Relaxed surfaces of TiNb3Se6 (P6322)

Miller indices refer to the conventional cell with roughly a = 6.0 Å, c = 13.0 Å. A slab's termination, or an adsorbate's site, needn't be the most stable one. Unless it was free, the lattice is the bulk crystal's, which may come from another functional.

A (0001) slab (12 Nb, 24 Se and 4 Ti atoms, net moment 5.1 μB), relaxed in r2SCAN:
40
Lattice="6.0459 0 0 0.0002 10.4717 0 0 0 27.8705" pbc="T T F"
Ti 3.055 8.725 7.592
Se 4.043 0.044 9.035
Se 1.006 1.764 9.01
Se 4.021 3.492 9.022
Se 1.007 5.217 9.012
Se 4.043 6.937 9.037
Se 0.99 8.731 9.019
Nb 0.028 0.024 10.683
Nb 2.997 1.776 10.688
Nb 6.038 3.487 10.68
Nb 2.997 5.209 10.689
Nb 0.03 6.961 10.683
Nb 3.026 8.728 10.714
Se 4.048 0.009 12.338
Se 4.028 6.963 12.34
Se 0.982 1.757 12.365
Se 4.038 3.509 12.363
Se 1.009 5.21 12.364
Se 1.013 8.748 12.352
Ti 3.03 1.745 13.938
Ti 6.043 6.981 13.932
Se 5.053 1.725 15.529
Se 2.013 3.502 15.526
Se 5.019 5.235 15.527
Se 2.032 6.992 15.509
Se 5.035 8.741 15.51
Se 2.013 10.443 15.506
Nb 2.999 1.718 17.186
Nb 6.039 3.49 17.16
Nb 3 5.258 17.185
Nb 0.023 7.005 17.185
Nb 3.031 8.727 17.189
Nb 0.027 10.446 17.186
Se 5.028 1.701 18.838
Se 2.035 3.491 18.848
Se 5.023 5.278 18.841
Se 5.049 8.727 18.849
Se 2.016 7 18.857
Se 2.016 10.452 18.86
Ti 6.02 3.489 20.28

A (0001) slab with H added as an adsorbate (1 H, 12 Nb, 24 Se and 4 Ti atoms, net moment 4.3 μB), relaxed in r2SCAN with the first 21 atoms held:
41
Lattice="6.0459 0 0 0.0002 10.4717 0 0 0 27.8705" pbc="T T F"
Ti 3.055 8.725 6.342
Se 4.043 0.044 7.785
Se 1.006 1.764 7.76
Se 4.021 3.492 7.772
Se 1.007 5.217 7.762
Se 4.043 6.937 7.787
Se 0.99 8.731 7.769
Nb 0.028 0.024 9.433
Nb 2.997 1.776 9.438
Nb 6.038 3.487 9.43
Nb 2.997 5.209 9.439
Nb 0.03 6.961 9.433
Nb 3.026 8.728 9.464
Se 4.048 0.009 11.088
Se 0.982 1.757 11.115
Se 4.038 3.509 11.113
Se 1.009 5.21 11.114
Se 4.028 6.963 11.09
Se 1.013 8.748 11.102
Ti 3.03 1.745 12.688
Ti 6.043 6.981 12.682
Se 5.05 1.725 14.284
Se 2.008 3.497 14.284
Se 5.018 5.233 14.281
Se 2.042 6.985 14.253
Se 5.039 8.734 14.259
Se 2.014 10.444 14.255
Nb 2.994 1.716 15.944
Nb 6.031 3.489 15.921
Nb 2.995 5.257 15.94
Nb 0.032 7.001 15.93
Nb 3.03 8.723 15.935
Nb 0.03 10.445 15.932
Se 5.033 1.695 17.605
Se 2.012 3.491 17.606
Se 5.031 5.281 17.605
Se 2.019 7.002 17.605
Se 5.05 8.722 17.589
Se 2.015 10.445 17.606
Ti 6.024 3.49 19.068
H 0.745 3.492 20.632
